Relaxed structures from a DFT study of Pd at the Σ9 (221)[1-10] symmetric tilt grain boundary in fcc Cu

They can include metastable forms and reference structures, such as a clean host or a free molecule. Learned potentials proposed many of the starting structures, and made any amorphous part.

A periodic cell (Cu159Pd), relaxed in r2SCAN with the first 24 atoms held:
160
Lattice="5.0567 7.5851 0 -5.0567 7.5851 0 0 0 24.3459" pbc="T T T"
Cu 0 0.867 0.545
Cu -2.528 8.452 0.545
Cu 0 8.452 0.545
Cu 2.528 8.452 0.545
Cu -1.264 2.915 1.049
Cu 1.264 2.915 1.049
Cu -1.264 10.5 1.049
Cu 1.264 10.5 1.049
Cu -2.529 5.087 1.557
Cu 0 5.087 1.557
Cu 2.529 5.087 1.557
Cu 0 12.672 1.557
Cu -3.793 8.88 22.789
Cu -1.264 8.88 22.789
Cu 1.264 8.88 22.789
Cu 3.793 8.88 22.789
Cu -2.529 6.708 23.297
Cu 0 6.707 23.297
Cu 2.529 6.708 23.297
Cu 0 14.293 23.297
Cu -1.264 4.66 23.801
Cu 1.264 4.66 23.801
Cu -1.264 12.245 23.801
Cu 1.264 12.245 23.801
Cu -3.789 7.137 2.213
Cu -1.261 7.136 2.214
Cu 1.267 7.137 2.213
Cu 3.796 7.138 2.213
Cu 0.007 1.667 2.857
Cu -2.521 9.25 2.855
Cu 0.006 9.25 2.855
Cu 2.535 9.252 2.857
Cu -1.257 3.798 3.382
Cu 1.271 3.799 3.381
Cu -1.258 11.383 3.379
Cu 1.27 11.384 3.382
Cu -2.52 5.887 3.985
Cu 0.009 5.888 3.984
Cu 2.536 5.889 3.98
Cu 0.009 13.474 3.981
Cu -3.781 7.976 4.612
Cu -1.253 7.973 4.614
Cu 1.275 7.976 4.612
Cu 3.804 7.979 4.613
Cu 0.014 2.519 5.186
Cu -2.516 10.098 5.181
Cu 0.013 10.098 5.182
Cu 2.54 10.104 5.186
Cu -1.25 4.623 5.768
Cu 1.278 4.623 5.766
Cu -1.25 12.205 5.753
Cu 1.278 12.209 5.767
Cu -2.513 6.707 6.395
Cu 0.018 6.707 6.394
Cu 2.545 6.709 6.385
Cu 0.017 14.294 6.386
Cu -3.777 8.809 6.972
Cu -1.247 8.806 6.971
Cu 1.284 8.808 6.972
Cu 3.81 8.818 6.972
Cu 0.019 3.357 7.545
Cu -2.511 10.93 7.527
Cu 0.022 10.931 7.527
Cu 2.548 10.943 7.546
Cu -1.242 13.015 8.138
Cu -1.242 5.45 8.179
Cu 1.286 5.447 8.176
Cu 1.287 13.033 8.178
Cu -2.507 7.532 8.788
Cu 0.024 7.532 8.787
Cu 2.55 7.532 8.772
Cu 0.025 15.118 8.772
Cu -1.239 2.084 9.307
Cu 1.283 2.078 9.299
Cu -1.239 9.661 9.297
Cu 1.295 9.663 9.299
Cu -2.493 4.2 9.945
Cu 0.018 4.201 9.945
Cu 2.527 4.154 9.901
Cu 0.055 11.738 9.902
Cu -3.725 6.249 10.638
Cu 1.251 6.25 10.637
Cu -1.237 6.262 10.63
Pd 3.82 6.19 10.673
Cu 0.049 0.868 11.11
Cu -2.489 8.455 11.119
Cu 0.027 8.455 11.119
Cu 2.547 8.454 11.111
Cu -1.232 2.9 11.632
Cu 1.293 2.912 11.63
Cu -1.233 10.522 11.62
Cu 1.299 10.497 11.63
Cu -2.499 6.738 12.737
Cu 0.01 6.738 12.736
Cu 2.513 6.771 12.773
Cu 0.054 14.358 12.775
Cu -1.246 4.673 13.209
Cu 1.284 4.682 13.213
Cu -1.246 12.293 13.206
Cu 1.281 12.268 13.211
Cu 0.026 2.509 13.74
Cu -2.501 10.104 13.733
Cu 0.018 10.105 13.732
Cu 2.548 10.094 13.739
Cu -1.245 8.05 14.408
Cu -3.761 8.053 14.425
Cu 1.271 8.053 14.423
Cu 3.811 8.05 14.424
Cu -2.511 5.917 15.036
Cu 0.016 5.917 15.036
Cu 2.543 5.92 15.049
Cu 0.019 13.506 15.05
Cu -1.247 3.785 15.56
Cu 1.282 3.787 15.56
Cu -1.248 11.377 15.555
Cu 1.28 11.372 15.559
Cu 0.018 1.7 16.181
Cu -2.509 9.289 16.178
Cu 0.013 9.289 16.177
Cu 2.543 9.286 16.18
Cu -3.777 7.186 16.807
Cu -1.251 7.186 16.799
Cu 1.274 7.186 16.806
Cu 3.805 7.187 16.808
Cu -2.516 5.057 17.367
Cu 0.012 5.057 17.368
Cu 2.54 5.056 17.372
Cu 0.012 12.641 17.372
Cu -1.252 2.951 17.956
Cu 1.276 2.952 17.956
Cu -1.252 10.538 17.956
Cu 1.275 10.537 17.955
Cu 0.01 0.861 18.581
Cu -2.518 8.447 18.58
Cu 0.008 8.447 18.579
Cu 2.537 8.446 18.581
Cu -3.784 6.335 19.161
Cu -1.255 6.336 19.157
Cu 1.273 6.335 19.16
Cu 3.801 6.335 19.162
Cu -2.521 4.208 19.73
Cu 0.008 4.208 19.73
Cu 2.536 4.208 19.732
Cu 0.008 11.793 19.732
Cu -1.259 2.115 20.362
Cu 1.27 2.115 20.361
Cu -1.259 9.7 20.362
Cu 1.269 9.7 20.361
Cu 0.005 0.022 20.964
Cu -2.523 7.607 20.964
Cu 0.004 7.607 20.964
Cu 2.533 7.607 20.964
Cu -1.26 5.47 21.488
Cu 1.268 5.471 21.489
Cu -1.26 13.055 21.49
Cu 1.268 13.056 21.489
Cu 0.002 3.351 22.132
Cu -2.527 10.936 22.133
Cu 0.002 10.936 22.133
Cu 2.53 10.936 22.132

A periodic cell (Cu159Pd), relaxed in r2SCAN with the first 24 atoms held:
160
Lattice="5.0567 7.5851 0 -5.0567 7.5851 0 0 0 24.3459" pbc="T T T"
Cu 0 0.867 0.545
Cu -2.528 8.452 0.545
Cu 0 8.452 0.545
Cu 2.528 8.452 0.545
Cu -1.264 2.915 1.049
Cu 1.264 2.915 1.049
Cu -1.264 10.5 1.049
Cu 1.264 10.5 1.049
Cu -2.529 5.087 1.557
Cu 0 5.087 1.557
Cu 2.529 5.087 1.557
Cu 0 12.672 1.557
Cu -3.793 8.88 22.789
Cu -1.264 8.88 22.789
Cu 1.264 8.88 22.789
Cu 3.793 8.88 22.789
Cu -2.529 6.708 23.297
Cu 0 6.707 23.297
Cu 2.529 6.708 23.297
Cu 0 14.293 23.297
Cu -1.264 4.66 23.801
Cu 1.264 4.66 23.801
Cu -1.264 12.245 23.801
Cu 1.264 12.245 23.801
Cu -3.789 7.143 2.215
Cu -1.261 7.143 2.216
Cu 1.267 7.143 2.215
Cu 3.796 7.143 2.214
Cu 0.007 1.677 2.858
Cu -2.522 9.261 2.859
Cu 0.007 9.261 2.858
Cu 2.535 9.261 2.857
Cu -1.258 3.812 3.384
Cu 1.271 3.811 3.384
Cu -1.258 11.396 3.384
Cu 1.271 11.397 3.383
Cu -2.521 5.905 3.987
Cu 0.008 5.905 3.986
Cu 2.537 5.904 3.984
Cu 0.008 13.49 3.985
Cu -3.782 7.997 4.618
Cu -1.252 7.997 4.618
Cu 1.276 7.996 4.615
Cu 3.804 7.996 4.615
Cu 0.012 2.538 5.188
Cu -2.516 10.122 5.192
Cu 0.012 10.123 5.188
Cu 2.541 10.123 5.188
Cu -1.25 4.65 5.766
Cu 1.278 4.648 5.768
Cu -1.251 12.233 5.767
Cu 1.277 12.235 5.766
Cu -2.512 6.744 6.397
Cu 0.018 6.74 6.394
Cu 2.546 6.738 6.39
Cu 0.016 14.325 6.394
Cu -3.776 8.843 6.985
Cu -1.247 8.842 6.985
Cu 1.281 8.841 6.978
Cu 3.809 8.842 6.977
Cu 0.019 3.385 7.543
Cu -2.51 10.969 7.549
Cu 0.018 10.97 7.543
Cu 2.547 10.974 7.539
Cu -1.244 5.491 8.165
Cu 1.287 5.485 8.169
Cu -1.242 13.07 8.168
Cu 1.288 13.076 8.164
Cu -5.035 7.573 8.794
Cu -2.506 7.582 8.805
Cu 0.023 7.574 8.795
Cu 2.551 7.569 8.785
Cu -1.244 2.12 9.303
Cu 1.281 2.124 9.321
Cu -1.233 9.71 9.321
Cu 1.291 9.705 9.303
Cu -2.501 4.243 9.923
Cu 0.016 4.247 9.918
Cu 2.556 4.241 9.93
Cu 0.038 11.832 9.918
Cu -3.773 6.278 10.602
Cu -1.229 6.277 10.603
Cu 1.293 6.286 10.612
Cu 3.819 6.286 10.611
Cu -0.014 0.892 11.145
Cu 0.078 8.477 11.145
Cu 2.56 8.465 11.122
Pd -2.496 8.485 11.301
Cu -1.25 2.949 11.611
Cu 1.247 3.022 11.62
Cu 1.314 10.534 11.612
Cu -1.183 10.606 11.62
Cu 0.009 6.687 12.707
Cu 2.55 6.712 12.714
Cu 0.034 14.27 12.708
Cu -2.508 6.551 12.757
Cu -1.215 4.604 13.277
Cu 1.293 4.677 13.269
Cu 1.259 12.189 13.278
Cu -1.251 12.261 13.27
Cu 0.031 2.458 13.719
Cu 0.019 10.043 13.72
Cu 2.554 10.036 13.725
Cu -2.504 10.073 13.703
Cu -3.756 7.997 14.366
Cu -1.259 7.998 14.365
Cu 1.277 7.997 14.392
Cu 3.822 7.997 14.392
Cu 0.011 5.898 15.048
Cu 0.027 13.482 15.049
Cu -2.509 5.864 15.068
Cu 2.548 5.903 15.054
Cu -1.243 3.733 15.581
Cu 1.283 3.752 15.564
Cu -1.247 11.336 15.565
Cu 1.279 11.318 15.581
Cu -2.511 9.246 16.15
Cu 0.025 1.653 16.157
Cu 0.01 9.237 16.158
Cu 2.546 9.234 16.166
Cu -3.774 7.16 16.798
Cu -1.254 7.16 16.797
Cu 1.277 7.157 16.806
Cu 3.81 7.157 16.806
Cu -2.515 5.024 17.382
Cu 0.012 5.03 17.372
Cu 2.542 5.03 17.373
Cu 0.014 12.614 17.372
Cu 1.278 2.921 17.946
Cu -1.252 10.505 17.947
Cu -1.25 2.915 17.954
Cu 1.276 10.5 17.954
Cu 0.012 0.837 18.576
Cu -2.518 8.425 18.574
Cu 0.009 8.422 18.577
Cu 2.539 8.42 18.581
Cu -3.783 6.317 19.159
Cu -1.255 6.317 19.159
Cu 1.274 6.315 19.161
Cu 3.803 6.314 19.161
Cu -2.52 4.187 19.732
Cu 0.009 4.188 19.728
Cu 2.537 4.188 19.728
Cu 0.009 11.773 19.728
Cu -1.258 2.099 20.362
Cu 1.271 2.1 20.359
Cu -1.258 9.685 20.359
Cu 1.27 9.683 20.362
Cu 0.006 0.01 20.964
Cu -2.523 7.596 20.963
Cu 0.005 7.595 20.964
Cu 2.534 7.594 20.965
Cu -1.26 5.461 21.488
Cu 1.268 5.46 21.488
Cu -1.26 13.045 21.488
Cu 1.268 13.046 21.488
Cu 0.003 3.345 22.131
Cu -2.526 10.93 22.131
Cu 0.002 10.93 22.131
Cu 2.53 10.93 22.133

A periodic cell (Cu159Pd), relaxed in r2SCAN with the first 24 atoms held:
160
Lattice="5.0567 7.5851 0 -5.0567 7.5851 0 0 0 24.3459" pbc="T T T"
Cu 0 0.867 0.545
Cu -2.528 8.452 0.545
Cu 0 8.452 0.545
Cu 2.528 8.452 0.545
Cu -1.264 2.915 1.049
Cu 1.264 2.915 1.049
Cu -1.264 10.5 1.049
Cu 1.264 10.5 1.049
Cu -2.529 5.087 1.557
Cu 0 5.087 1.557
Cu 2.529 5.087 1.557
Cu 0 12.672 1.557
Cu -3.793 8.88 22.789
Cu -1.264 8.88 22.789
Cu 1.264 8.88 22.789
Cu 3.793 8.88 22.789
Cu -2.529 6.708 23.297
Cu 0 6.707 23.297
Cu 2.529 6.708 23.297
Cu 0 14.293 23.297
Cu -1.264 4.66 23.801
Cu 1.264 4.66 23.801
Cu -1.264 12.245 23.801
Cu 1.264 12.245 23.801
Cu -3.789 7.14 2.214
Cu -1.262 7.14 2.215
Cu 1.267 7.141 2.215
Cu 3.796 7.141 2.214
Cu 0.007 1.674 2.858
Cu -2.522 9.26 2.858
Cu 0.006 9.259 2.859
Cu 2.535 9.258 2.857
Cu -1.257 3.807 3.385
Cu 1.27 3.807 3.383
Cu -1.257 11.392 3.383
Cu 1.271 11.392 3.385
Cu -2.521 5.897 3.987
Cu 0.007 5.898 3.984
Cu 2.536 5.898 3.985
Cu 0.008 13.483 3.984
Cu -3.781 7.99 4.613
Cu -1.255 7.99 4.614
Cu 1.274 7.991 4.614
Cu 3.805 7.99 4.614
Cu 0.013 2.533 5.191
Cu -2.516 10.119 5.191
Cu 0.013 10.118 5.191
Cu 2.541 10.117 5.189
Cu -1.251 4.636 5.773
Cu 1.276 4.637 5.768
Cu -1.25 12.222 5.768
Cu 1.277 12.221 5.773
Cu -2.513 6.725 6.393
Cu 0.012 6.727 6.387
Cu 2.544 6.73 6.388
Cu 0.02 14.312 6.387
Cu -3.775 8.835 6.971
Cu -1.248 8.835 6.971
Cu 1.28 8.835 6.976
Cu 3.811 8.835 6.975
Cu 0.019 3.375 7.558
Cu -2.51 10.959 7.552
Cu 0.017 10.96 7.558
Cu 2.547 10.958 7.553
Cu -1.247 5.462 8.18
Cu 1.269 5.48 8.159
Cu 1.288 13.047 8.18
Cu -1.227 13.065 8.158
Cu -5.03 7.56 8.769
Cu -2.506 7.554 8.773
Cu 0.018 7.56 8.769
Cu 2.551 7.559 8.774
Cu -1.244 2.104 9.315
Cu 1.272 2.083 9.312
Cu -1.227 9.667 9.312
Cu 1.29 9.689 9.315
Cu -2.503 4.219 9.965
Cu -0.009 4.223 9.974
Pd 2.553 4.238 10.029
Cu 0.06 11.808 9.974
Cu -3.758 6.283 10.611
Cu -1.245 6.284 10.61
Cu 1.265 6.335 10.607
Cu 3.846 6.334 10.608
Cu 0.023 0.85 11.12
Cu -2.498 8.436 11.112
Cu 0.037 8.436 11.12
Cu 2.559 8.45 11.124
Cu -1.241 2.896 11.645
Cu 1.302 10.481 11.645
Cu 1.259 2.846 11.679
Cu -1.2 10.433 11.678
Cu -2.508 6.701 12.72
Cu 0.015 6.697 12.72
Cu 2.549 6.692 12.708
Cu 0.027 14.282 12.721
Cu 1.285 4.649 13.216
Cu -1.245 4.652 13.23
Cu -1.243 12.235 13.215
Cu 1.287 12.238 13.23
Cu 0.013 2.488 13.765
Cu -2.504 10.076 13.757
Cu 0.035 10.074 13.765
Cu 2.553 10.072 13.751
Cu -3.773 8.017 14.394
Cu -1.243 8.017 14.394
Cu 1.288 8.008 14.39
Cu 3.81 8.008 14.39
Cu -2.511 5.901 15.037
Cu 0.018 5.897 15.034
Cu 2.546 5.893 15.029
Cu 0.017 13.482 15.034
Cu -1.249 3.768 15.572
Cu 1.28 3.767 15.568
Cu -1.245 11.353 15.567
Cu 1.284 11.354 15.573
Cu 0.014 1.67 16.172
Cu -2.512 9.258 16.171
Cu 0.019 9.255 16.172
Cu 2.545 9.256 16.167
Cu -3.78 7.167 16.797
Cu -1.25 7.167 16.797
Cu 1.279 7.164 16.795
Cu 3.805 7.164 16.795
Cu -2.515 5.043 17.372
Cu 0.013 5.042 17.37
Cu 2.541 5.041 17.368
Cu 0.013 12.627 17.37
Cu -1.252 2.933 17.953
Cu 1.276 2.933 17.952
Cu -1.251 10.518 17.952
Cu 1.277 10.518 17.953
Cu 0.009 0.845 18.577
Cu -2.519 8.43 18.575
Cu 0.011 8.43 18.577
Cu 2.538 8.43 18.574
Cu -3.783 6.324 19.158
Cu -1.255 6.324 19.158
Cu 1.274 6.323 19.157
Cu 3.802 6.323 19.157
Cu -2.52 4.197 19.729
Cu 0.009 4.197 19.729
Cu 2.537 4.197 19.728
Cu 0.008 11.782 19.729
Cu -1.259 2.105 20.36
Cu 1.27 2.105 20.359
Cu -1.259 9.691 20.359
Cu 1.27 9.69 20.359
Cu 0.005 0.014 20.963
Cu -2.523 7.6 20.963
Cu 0.005 7.599 20.963
Cu 2.534 7.599 20.962
Cu -1.26 5.465 21.488
Cu 1.269 5.465 21.488
Cu 1.268 13.05 21.488
Cu -1.26 13.05 21.488
Cu 0.002 3.348 22.131
Cu -2.526 10.934 22.131
Cu 0.002 10.933 22.131
Cu 2.53 10.933 22.131

A periodic cell (Cu159Pd), relaxed in r2SCAN with the first 24 atoms held:
160
Lattice="5.0567 7.5851 0 -5.0567 7.5851 0 0 0 24.3459" pbc="T T T"
Cu 0 0.867 0.545
Cu -2.528 8.452 0.545
Cu 0 8.452 0.545
Cu 2.528 8.452 0.545
Cu -1.264 2.915 1.049
Cu 1.264 2.915 1.049
Cu -1.264 10.5 1.049
Cu 1.264 10.5 1.049
Cu -2.529 5.087 1.557
Cu 0 5.087 1.557
Cu 2.529 5.087 1.557
Cu 0 12.672 1.557
Cu -3.793 8.88 22.789
Cu -1.264 8.88 22.789
Cu 1.264 8.88 22.789
Cu 3.793 8.88 22.789
Cu -2.529 6.708 23.297
Cu 0 6.707 23.297
Cu 2.529 6.708 23.297
Cu 0 14.293 23.297
Cu -1.264 4.66 23.801
Cu 1.264 4.66 23.801
Cu -1.264 12.245 23.801
Cu 1.264 12.245 23.801
Cu -3.789 7.139 2.216
Cu -1.261 7.139 2.216
Cu 1.267 7.139 2.213
Cu 3.796 7.139 2.214
Cu 0.007 1.67 2.856
Cu -2.522 9.254 2.858
Cu 0.006 9.255 2.856
Cu 2.535 9.257 2.857
Cu -1.257 3.806 3.382
Cu 1.271 3.804 3.38
Cu -1.257 11.389 3.381
Cu 1.27 11.391 3.383
Cu -2.519 5.895 3.987
Cu 0.009 5.896 3.987
Cu 2.537 5.895 3.98
Cu 0.009 13.48 3.988
Cu -3.781 7.983 4.619
Cu -1.252 7.983 4.618
Cu 1.274 7.986 4.612
Cu 3.805 7.985 4.612
Cu 0.015 2.527 5.184
Cu -2.516 10.111 5.185
Cu 0.011 10.112 5.184
Cu 2.541 10.116 5.186
Cu -1.25 4.634 5.771
Cu 1.277 4.631 5.762
Cu -1.249 12.216 5.763
Cu 1.279 12.219 5.772
Cu -2.511 6.72 6.399
Cu 0.017 6.721 6.399
Cu 2.545 6.712 6.371
Cu 0.017 14.306 6.4
Cu -3.772 8.826 6.976
Cu -1.251 8.827 6.976
Cu 1.267 8.841 6.963
Cu 3.825 8.842 6.962
Cu 0.019 3.367 7.544
Cu -2.509 10.95 7.543
Cu 0.02 10.953 7.544
Cu 2.548 10.95 7.553
Cu 1.267 5.431 8.17
Cu -1.247 5.456 8.182
Cu -1.222 13.016 8.171
Cu 1.292 13.041 8.182
Cu -4.993 7.548 8.795
Cu -2.505 7.55 8.79
Cu -0.018 7.549 8.795
Pd 2.551 7.55 8.825
Cu -1.222 2.134 9.331
Cu 1.294 2.108 9.312
Cu -1.244 9.694 9.312
Cu 1.272 9.721 9.33
Cu 2.556 4.225 9.948
Cu -2.501 4.229 9.959
Cu 0.028 4.224 9.954
Cu 0.026 11.81 9.955
Cu -3.762 6.273 10.634
Cu -1.239 6.273 10.634
Cu 1.276 6.245 10.676
Cu 3.835 6.247 10.675
Cu 0.032 0.869 11.128
Cu -2.495 8.45 11.121
Cu 0.036 8.453 11.126
Cu 2.563 8.485 11.224
Cu -1.222 2.938 11.639
Cu 1.3 2.916 11.629
Cu -1.235 10.5 11.628
Cu 1.287 10.522 11.639
Cu -2.508 6.724 12.732
Cu 0.012 6.722 12.738
Cu 2.548 6.702 12.746
Cu 0.028 14.307 12.738
Cu -1.248 4.672 13.237
Cu 1.278 4.663 13.223
Cu -1.239 12.248 13.222
Cu 1.288 12.257 13.237
Cu 0.025 2.493 13.738
Cu -2.504 10.081 13.737
Cu 0.024 10.079 13.737
Cu 2.553 10.076 13.73
Cu -3.771 8.029 14.407
Cu -1.245 8.029 14.407
Cu 1.285 8.027 14.401
Cu 3.812 8.027 14.401
Cu -2.511 5.911 15.044
Cu 0.018 5.907 15.045
Cu 2.546 5.9 15.045
Cu 0.016 13.492 15.044
Cu -1.247 3.771 15.564
Cu 1.28 3.77 15.563
Cu -1.245 11.355 15.563
Cu 1.282 11.356 15.564
Cu 0.015 1.681 16.172
Cu -2.512 9.268 16.173
Cu 0.018 9.267 16.172
Cu 2.545 9.268 16.169
Cu -3.779 7.175 16.803
Cu -1.25 7.174 16.803
Cu 1.279 7.174 16.801
Cu 3.805 7.174 16.801
Cu -2.515 5.046 17.371
Cu 0.013 5.046 17.371
Cu 2.541 5.044 17.371
Cu 0.013 12.631 17.371
Cu -1.252 2.939 17.953
Cu 1.276 2.938 17.953
Cu -1.251 10.524 17.953
Cu 1.277 10.524 17.953
Cu 0.009 0.851 18.578
Cu -2.519 8.436 18.579
Cu 0.01 8.436 18.578
Cu 2.538 8.437 18.577
Cu -3.784 6.327 19.16
Cu -1.255 6.327 19.16
Cu 1.274 6.327 19.159
Cu 3.801 6.328 19.159
Cu -2.52 4.2 19.73
Cu 0.008 4.2 19.73
Cu 2.537 4.2 19.73
Cu 0.009 11.785 19.73
Cu -1.259 2.109 20.36
Cu 1.269 2.108 20.36
Cu -1.258 9.694 20.361
Cu 1.27 9.694 20.36
Cu 0.005 0.017 20.964
Cu -2.523 7.602 20.964
Cu 0.006 7.602 20.964
Cu 2.534 7.603 20.963
Cu -1.26 5.466 21.489
Cu 1.268 5.467 21.488
Cu -1.26 13.052 21.488
Cu 1.268 13.051 21.488
Cu 0.002 3.349 22.131
Cu -2.527 10.934 22.132
Cu 0.002 10.934 22.132
Cu 2.53 10.934 22.132

A periodic cell (Cu159Pd), relaxed in r2SCAN with the first 24 atoms held:
160
Lattice="5.0567 7.5851 0 -5.0567 7.5851 0 0 0 24.3459" pbc="T T T"
Cu 0 0.867 0.545
Cu -2.528 8.452 0.545
Cu 0 8.452 0.545
Cu 2.528 8.452 0.545
Cu -1.264 2.915 1.049
Cu 1.264 2.915 1.049
Cu -1.264 10.5 1.049
Cu 1.264 10.5 1.049
Cu -2.529 5.087 1.557
Cu 0 5.087 1.557
Cu 2.529 5.087 1.557
Cu 0 12.672 1.557
Cu -3.793 8.88 22.789
Cu -1.264 8.88 22.789
Cu 1.264 8.88 22.789
Cu 3.793 8.88 22.789
Cu -2.529 6.708 23.297
Cu 0 6.707 23.297
Cu 2.529 6.708 23.297
Cu 0 14.293 23.297
Cu -1.264 4.66 23.801
Cu 1.264 4.66 23.801
Cu -1.264 12.245 23.801
Cu 1.264 12.245 23.801
Cu -3.79 7.141 2.214
Cu -1.261 7.139 2.208
Cu 1.268 7.141 2.215
Cu 3.796 7.141 2.215
Cu 0.007 1.671 2.86
Cu -2.523 9.258 2.854
Cu 0.008 9.258 2.855
Cu 2.536 9.257 2.86
Cu -1.257 3.804 3.385
Cu 1.27 3.807 3.38
Cu -1.257 11.394 3.38
Cu 1.272 11.392 3.38
Cu -2.52 5.897 3.981
Cu 0.008 5.897 3.981
Cu 2.536 5.901 3.985
Cu 0.009 13.486 3.984
Cu -3.78 7.988 4.619
Cu -1.253 7.983 4.6
Cu 1.276 7.989 4.62
Cu 3.805 7.989 4.62
Cu 0.014 2.53 5.191
Cu -2.517 10.118 5.178
Cu 0.015 10.118 5.179
Cu 2.541 10.115 5.192
Cu -1.25 4.639 5.766
Cu 1.275 4.642 5.762
Cu -1.25 12.23 5.764
Cu 1.282 12.227 5.761
Cu -2.513 6.722 6.39
Cu 0.019 6.722 6.39
Cu 2.546 6.727 6.399
Cu 0.017 14.312 6.399
Cu -1.247 8.817 6.926
Cu -3.774 8.834 6.982
Cu 1.281 8.834 6.983
Cu 3.81 8.834 6.983
Cu 0.013 3.38 7.547
Cu -2.53 10.979 7.521
Cu 0.041 10.979 7.52
Cu 2.553 10.965 7.548
Cu -1.242 5.468 8.179
Cu 1.288 5.468 8.18
Cu -1.241 13.047 8.184
Cu 1.286 13.053 8.18
Cu -2.524 7.536 8.783
Cu 0.042 7.535 8.784
Cu 2.557 7.557 8.79
Cu 0.017 15.142 8.79
Cu -1.239 2.113 9.317
Cu 1.247 2.112 9.319
Pd -1.239 9.698 9.317
Cu 1.331 9.697 9.319
Cu -2.496 4.241 9.96
Cu 0.024 4.241 9.96
Cu 2.54 4.263 9.977
Cu 0.044 11.848 9.977
Cu -3.761 6.294 10.623
Cu -1.236 6.299 10.617
Cu 1.29 6.294 10.623
Cu 3.821 6.296 10.62
Cu 0.028 0.87 11.142
Cu 2.568 8.456 11.142
Cu -2.512 8.447 11.187
Cu 0.052 8.448 11.183
Cu -1.231 2.921 11.63
Cu 1.294 2.922 11.632
Cu 1.302 10.507 11.633
Cu -1.231 10.531 11.678
Cu -2.505 6.674 12.731
Cu 0.019 6.676 12.731
Cu 2.547 6.699 12.724
Cu 0.025 14.283 12.724
Cu -1.243 4.64 13.245
Cu 1.291 4.648 13.242
Cu 1.28 12.232 13.244
Cu -1.243 12.254 13.266
Cu 0.026 2.476 13.735
Cu -2.505 10.069 13.748
Cu 0.028 10.07 13.749
Cu 2.554 10.062 13.736
Cu -3.767 8.01 14.393
Cu -1.243 8.009 14.394
Cu 1.281 8.011 14.392
Cu 3.814 8.009 14.397
Cu -2.509 5.892 15.048
Cu 0.018 5.893 15.047
Cu 2.543 5.902 15.049
Cu 0.023 13.487 15.049
Cu -1.245 3.755 15.57
Cu 1.282 3.76 15.572
Cu -1.246 11.348 15.579
Cu 1.284 11.345 15.573
Cu 0.019 1.666 16.167
Cu -2.51 9.253 16.17
Cu 0.017 9.253 16.17
Cu 2.545 9.252 16.168
Cu -3.776 7.166 16.803
Cu -1.25 7.164 16.802
Cu 1.277 7.166 16.803
Cu 3.807 7.165 16.805
Cu -2.513 5.037 17.375
Cu 0.013 5.037 17.374
Cu 2.541 5.039 17.375
Cu 0.015 12.624 17.376
Cu -1.251 2.928 17.953
Cu 1.277 2.929 17.954
Cu -1.251 10.514 17.956
Cu 1.277 10.514 17.954
Cu 0.011 0.844 18.579
Cu -2.517 8.429 18.579
Cu 0.01 8.429 18.579
Cu 2.538 8.429 18.578
Cu -3.782 6.321 19.161
Cu -1.254 6.322 19.161
Cu 1.274 6.322 19.16
Cu 3.803 6.322 19.162
Cu -2.519 4.194 19.731
Cu 0.009 4.194 19.731
Cu 2.538 4.194 19.731
Cu 0.009 11.779 19.731
Cu -1.258 2.104 20.361
Cu 1.27 2.104 20.361
Cu -1.258 9.689 20.363
Cu 1.27 9.689 20.361
Cu 0.006 0.013 20.964
Cu -2.523 7.598 20.965
Cu 0.006 7.599 20.965
Cu 2.534 7.599 20.964
Cu -1.26 5.464 21.489
Cu 1.269 5.463 21.489
Cu -1.26 13.049 21.489
Cu 1.268 13.049 21.489
Cu 0.002 3.347 22.133
Cu -2.526 10.932 22.133
Cu 0.002 10.932 22.132
Cu 2.53 10.932 22.133
